Relaxed structures: Imma MgB7(001) on Fm-3m ZrO2(111)

1 cell of MgB7(001) on 6 of ZrO2(111), with [100] along [1-21]; the film is strained by +4.5% and +3.5% in the plane and −1.4% along its normal. The learned potential PET-MAD placed the film on the substrate, for up to three pairs of terminations. DFT then relaxed up to 6 Å on each side of the interface, with the rest of the substrate held and the rest of the film rigid, and the same atoms of each slab alone.

The interface (112 B, 16 Mg, 84 O and 42 Zr atoms), relaxed in r2SCAN+rVV10:
254
Lattice="0 6.2226 0 -10.7778 0 0 0 0 50.4" pbc="T T F"
O -10.775 2.074 7.176
O -7.182 2.074 7.176
O -3.59 2.074 7.176
O -8.979 5.186 7.176
O -5.386 5.186 7.176
O -1.793 5.186 7.176
Zr -8.983 3.103 7.97
Zr -5.391 3.103 7.97
Zr -1.798 3.103 7.97
Zr -7.187 6.214 7.97
Zr -3.594 6.214 7.97
Zr -0.002 6.214 7.97
O -8.979 1.035 8.71
O -5.387 1.035 8.71
O -1.794 1.035 8.71
O -10.776 4.146 8.71
O -7.183 4.146 8.71
O -3.591 4.146 8.71
O -8.981 3.109 10.118
O -5.388 3.109 10.118
O -1.796 3.109 10.118
O -7.184 6.221 10.118
O -3.592 6.221 10.118
O 0.001 6.221 10.118
Zr -8.986 1.035 10.864
Zr -5.393 1.035 10.864
Zr -1.801 1.035 10.864
Zr -7.19 4.146 10.864
Zr -3.597 4.146 10.864
Zr -0.004 4.146 10.864
O -7.184 2.072 11.592
O -3.592 2.072 11.592
O 0.001 2.072 11.592
O -8.981 5.184 11.592
O -5.388 5.184 11.592
O -1.796 5.184 11.592
O -8.982 1.037 13.062
O -5.389 1.037 13.062
O -1.796 1.037 13.062
O -7.185 4.148 13.062
O -3.593 4.148 13.062
O 0 4.148 13.062
Zr -7.185 2.074 13.796
Zr -3.593 2.074 13.796
Zr 0 2.074 13.796
Zr -8.982 5.186 13.796
Zr -5.389 5.186 13.796
Zr -1.796 5.186 13.796
O -7.185 0 14.529
O -3.593 0 14.529
O 0 0 14.529
O -8.982 3.111 14.529
O -5.389 3.111 14.529
O -1.796 3.111 14.529
O -7.185 2.074 15.996
O -3.593 2.074 15.996
O 0 2.074 15.996
O -8.982 5.186 15.996
O -5.389 5.186 15.996
O -1.796 5.186 15.996
Zr -7.185 0 16.729
Zr -3.593 0 16.729
Zr 0 0 16.729
Zr -8.982 3.111 16.729
Zr -5.389 3.111 16.729
Zr -1.796 3.111 16.729
O -8.982 1.037 17.462
O -5.389 1.037 17.462
O -1.796 1.037 17.462
O -7.185 4.148 17.462
O -3.593 4.148 17.462
O 0 4.148 17.462
O -7.185 0 18.929
O -3.593 0 18.929
O 0 0 18.929
O -8.982 3.111 18.929
O -5.389 3.111 18.929
O -1.796 3.111 18.929
Zr -8.982 1.037 19.662
Zr -5.389 1.037 19.662
Zr -1.796 1.037 19.662
Zr -7.185 4.148 19.662
Zr -3.593 4.148 19.662
Zr 0 4.148 19.662
O -7.185 2.074 20.396
O -3.593 2.074 20.396
O 0 2.074 20.396
O -8.982 5.186 20.396
O -5.389 5.186 20.396
O -1.796 5.186 20.396
O -9.009 0.924 21.849
O -1.749 0.923 21.844
O -5.379 0.975 21.758
O -10.761 4.197 21.934
O -7.226 4.345 21.924
O -3.58 4.311 21.92
Zr -7.125 2.168 22.503
Zr -0.035 2.043 22.567
Zr -3.648 2.154 22.567
Zr -9.014 5.178 22.601
Zr -5.38 5.228 22.661
Zr -1.843 5.164 22.678
O -5.414 3.109 23.01
O -1.803 3.001 23.191
O -8.937 2.975 23.254
O -3.663 0.251 23.434
O -7.005 0.349 23.49
O -0.022 6.209 23.521
O -8.556 5.034 24.73
O -10.766 2.228 24.791
O -2.372 4.868 24.778
O -3.791 2.39 24.896
O -5.352 5.036 24.854
O -6.988 2.513 25.237
Zr -9.021 3.145 25.442
Zr -7.105 0.201 25.5
Zr -3.637 0.185 25.521
Zr -10.676 0.208 25.567
Zr -1.779 3.058 25.593
O -1.772 0.923 25.897
O -0.008 4.427 25.85
O -8.9 1.041 26.03
Zr -5.213 3.195 26.119
O -5.446 0.967 26.544
O -6.813 4.903 27.095
O -3.984 4.907 27.094
Mg -0.051 4.475 27.765
B -8.984 3.255 28.04
B -1.841 3.255 28.044
B -3.345 2.424 28.051
B -7.473 4.213 28.164
B -3.339 4.18 28.189
Mg -5.355 6.074 28.224
B -7.608 2.493 28.359
B -9.949 0.189 28.765
B -0.907 0.205 28.766
B -9.034 1.692 29.04
B -1.852 1.707 28.989
B -8.96 4.824 29.075
B -1.889 4.821 29.088
B -4.475 3.238 29.244
B -6.319 3.248 29.252
B -3.542 1.704 29.711
B -9.909 3.225 29.672
B -0.961 3.23 29.666
B -7.308 1.664 29.796
B -7.286 4.783 29.815
B -3.547 4.776 29.816
B -6.586 0.122 30.326
B -4.233 0.134 30.316
B -8.78 2.26 30.747
B -2.083 2.256 30.711
B -8.755 4.175 30.745
B -2.093 4.199 30.757
Mg -0.05 5.683 30.803
B -7.234 3.233 30.865
B -3.614 3.237 30.85
Mg -5.399 1.699 31.382
Mg -5.41 4.799 31.439
B -7.204 0.125 32.014
B -3.628 0.13 32.01
B -8.747 1.071 32.108
B -2.092 1.075 32.093
B -8.737 5.384 32.116
B -2.098 5.383 32.124
Mg -0.047 2.65 32.313
B -6.583 3.219 32.542
B -4.251 3.235 32.539
B -7.271 1.622 33.086
B -3.551 1.623 33.084
B -7.284 4.828 33.084
B -3.563 4.83 33.087
B -9.892 0.113 33.205
B -0.945 0.113 33.2
B -6.334 0.112 33.67
B -4.504 0.115 33.671
B -8.94 1.623 33.79
B -1.881 1.619 33.785
B -8.953 4.83 33.787
B -1.896 4.827 33.787
B -9.646 3.236 34.33
B -1.188 3.216 34.329
Mg -5.399 3.184 34.569
B -9.009 0.112 34.845
B -1.826 0.119 34.848
B -7.465 1.069 34.76
B -3.373 1.077 34.757
B -7.464 5.375 34.758
B -3.371 5.383 34.759
Mg -0.03 1.671 35.434
Mg -0.029 4.782 35.429
B -9.01 3.222 36.017
B -1.827 3.232 36.013
B -7.463 2.263 36.104
B -3.372 2.273 36.105
B -7.464 4.178 36.098
B -3.375 4.189 36.105
Mg -5.418 0.072 36.286
B -9.64 0.124 36.53
B -1.194 0.108 36.533
B -8.952 1.718 37.077
B -1.895 1.717 37.075
B -8.94 4.734 37.074
B -1.883 4.734 37.077
B -6.334 3.224 37.19
B -4.503 3.224 37.196
B -9.893 3.226 37.661
B -0.945 3.224 37.661
B -7.285 1.716 37.778
B -3.564 1.718 37.777
B -7.27 4.73 37.775
B -3.551 4.734 37.781
B -6.576 0.105 38.32
B -4.257 0.124 38.32
Mg -0.01 0.073 38.559
B -8.749 2.258 38.745
B -2.092 2.26 38.744
B -8.748 4.194 38.749
B -7.207 3.229 38.834
B -3.629 3.231 38.835
B -2.084 4.195 38.751
Mg -5.424 1.707 39.353
Mg -5.413 4.807 39.455
B -7.235 0.113 40.004
B -3.599 0.119 40.006
Mg -0.035 3.126 39.962
B -8.767 1.074 40.105
B -2.066 1.077 40.103
B -8.77 5.373 40.125
B -2.064 5.375 40.124
B -6.564 3.243 40.534
B -4.272 3.241 40.537
B -7.296 1.677 41.036
B -3.54 1.677 41.038
B -7.293 4.78 41.075
B -3.541 4.781 41.072
B -9.922 0.131 41.183
B -0.909 0.129 41.181
B -6.32 0.095 41.605
B -4.513 0.096 41.606
B -8.974 1.716 41.806
B -1.857 1.716 41.806
B -9.027 4.806 41.863
B -1.805 4.803 41.861
B -9.957 3.284 42.088
B -0.879 3.28 42.087
Mg -5.432 2.393 42.468
B -7.516 0.994 42.647
B -3.311 0.989 42.64
B -7.582 5.563 42.577
B -3.248 5.562 42.575
B -8.989 0.167 42.732
B -1.841 0.164 42.731
Mg -0.027 1.478 43.285

The strained slab of Imma MgB7(001) alone (112 B and 16 Mg atoms), relaxed in r2SCAN+rVV10:
128
Lattice="0 6.2226 0 -10.7778 0 0 0 0 28.8" pbc="T T F"
Mg -0.002 4.523 6.332
B -9.028 3.08 7.065
B -1.757 3.081 7.065
B -7.524 3.909 7.145
B -3.26 3.908 7.147
B -7.608 2.284 7.272
B -3.177 2.284 7.272
Mg -5.398 5.274 7.298
B -9.925 6.159 7.771
B -0.859 6.159 7.771
B -9.017 1.486 7.977
B -1.766 1.487 7.977
B -8.993 4.626 8.031
B -1.792 4.627 8.03
B -6.324 3.017 8.213
B -4.461 3.018 8.212
B -7.275 1.464 8.734
B -3.509 1.464 8.734
B -9.899 3.055 8.678
B -0.885 3.056 8.677
B -7.295 4.592 8.769
B -3.491 4.594 8.767
B -6.58 6.147 9.283
B -4.206 6.147 9.282
B -8.728 2.089 9.716
B -2.056 2.09 9.714
B -8.744 3.988 9.72
B -2.042 3.989 9.719
Mg -0.001 0.666 9.769
B -7.207 3.035 9.83
B -3.578 3.039 9.828
Mg -5.389 1.497 10.354
Mg -5.397 4.615 10.423
B -7.179 6.148 10.985
B -3.607 6.149 10.985
B -8.707 0.881 11.086
B -2.074 0.88 11.083
B -8.71 5.191 11.073
B -2.079 5.191 11.073
Mg -0.007 3.643 11.288
B -6.557 3.034 11.512
B -4.226 3.051 11.509
B -7.246 1.438 12.056
B -3.525 1.438 12.054
B -7.258 4.644 12.054
B -3.537 4.645 12.057
B -9.867 6.151 12.175
B -0.919 6.151 12.17
B -6.309 6.151 12.64
B -4.479 6.153 12.641
B -8.914 1.438 12.76
B -1.855 1.435 12.755
B -8.928 4.645 12.757
B -1.871 4.643 12.757
B -1.162 3.032 13.299
B -9.62 3.051 13.3
Mg -5.373 2.999 13.539
B -7.439 0.884 13.73
B -3.348 0.893 13.727
B -7.439 5.191 13.728
B -3.345 5.199 13.729
B -8.983 6.15 13.816
B -1.8 6.157 13.818
Mg -0.004 1.487 14.404
Mg -0.004 4.598 14.399
B -8.985 3.038 14.987
B -1.801 3.047 14.983
B -7.438 2.078 15.074
B -3.346 2.089 15.075
B -7.438 3.993 15.068
B -3.349 4.005 15.075
Mg -5.392 6.11 15.256
B -1.168 6.146 15.503
B -9.614 6.162 15.5
B -8.926 1.534 16.047
B -1.869 1.532 16.045
B -8.914 4.55 16.044
B -1.857 4.549 16.047
B -6.308 3.039 16.16
B -4.478 3.04 16.166
B -9.868 3.042 16.631
B -0.92 3.039 16.631
B -7.26 1.532 16.748
B -3.539 1.534 16.747
B -7.244 4.546 16.745
B -3.526 4.55 16.751
B -6.551 6.143 17.29
B -4.231 6.163 17.29
Mg -10.762 6.111 17.529
B -8.723 2.074 17.715
B -2.067 2.075 17.714
B -8.723 4.009 17.72
B -2.059 4.01 17.721
B -7.182 3.044 17.804
B -3.603 3.046 17.805
Mg -5.398 1.522 18.324
Mg -5.387 4.622 18.425
Mg -0.009 2.942 18.932
B -7.209 6.152 18.974
B -3.574 6.157 18.977
B -8.741 0.89 19.076
B -2.04 0.892 19.073
B -8.744 5.189 19.096
B -2.039 5.191 19.094
B -6.538 3.059 19.504
B -4.247 3.056 19.507
B -7.271 1.492 20.006
B -3.514 1.493 20.008
B -7.268 4.596 20.045
B -3.515 4.596 20.042
B -9.896 6.169 20.153
B -0.884 6.167 20.151
B -6.295 6.133 20.575
B -4.487 6.134 20.577
B -8.949 1.531 20.776
B -1.831 1.531 20.776
B -9.001 4.622 20.834
B -1.779 4.619 20.831
B -9.931 3.099 21.058
B -0.853 3.095 21.057
Mg -5.406 2.208 21.438
B -7.557 5.378 21.548
B -3.223 5.378 21.545
B -7.49 0.81 21.618
B -3.286 0.804 21.611
B -8.964 6.205 21.702
B -1.815 6.202 21.701
Mg -0.002 1.294 22.256
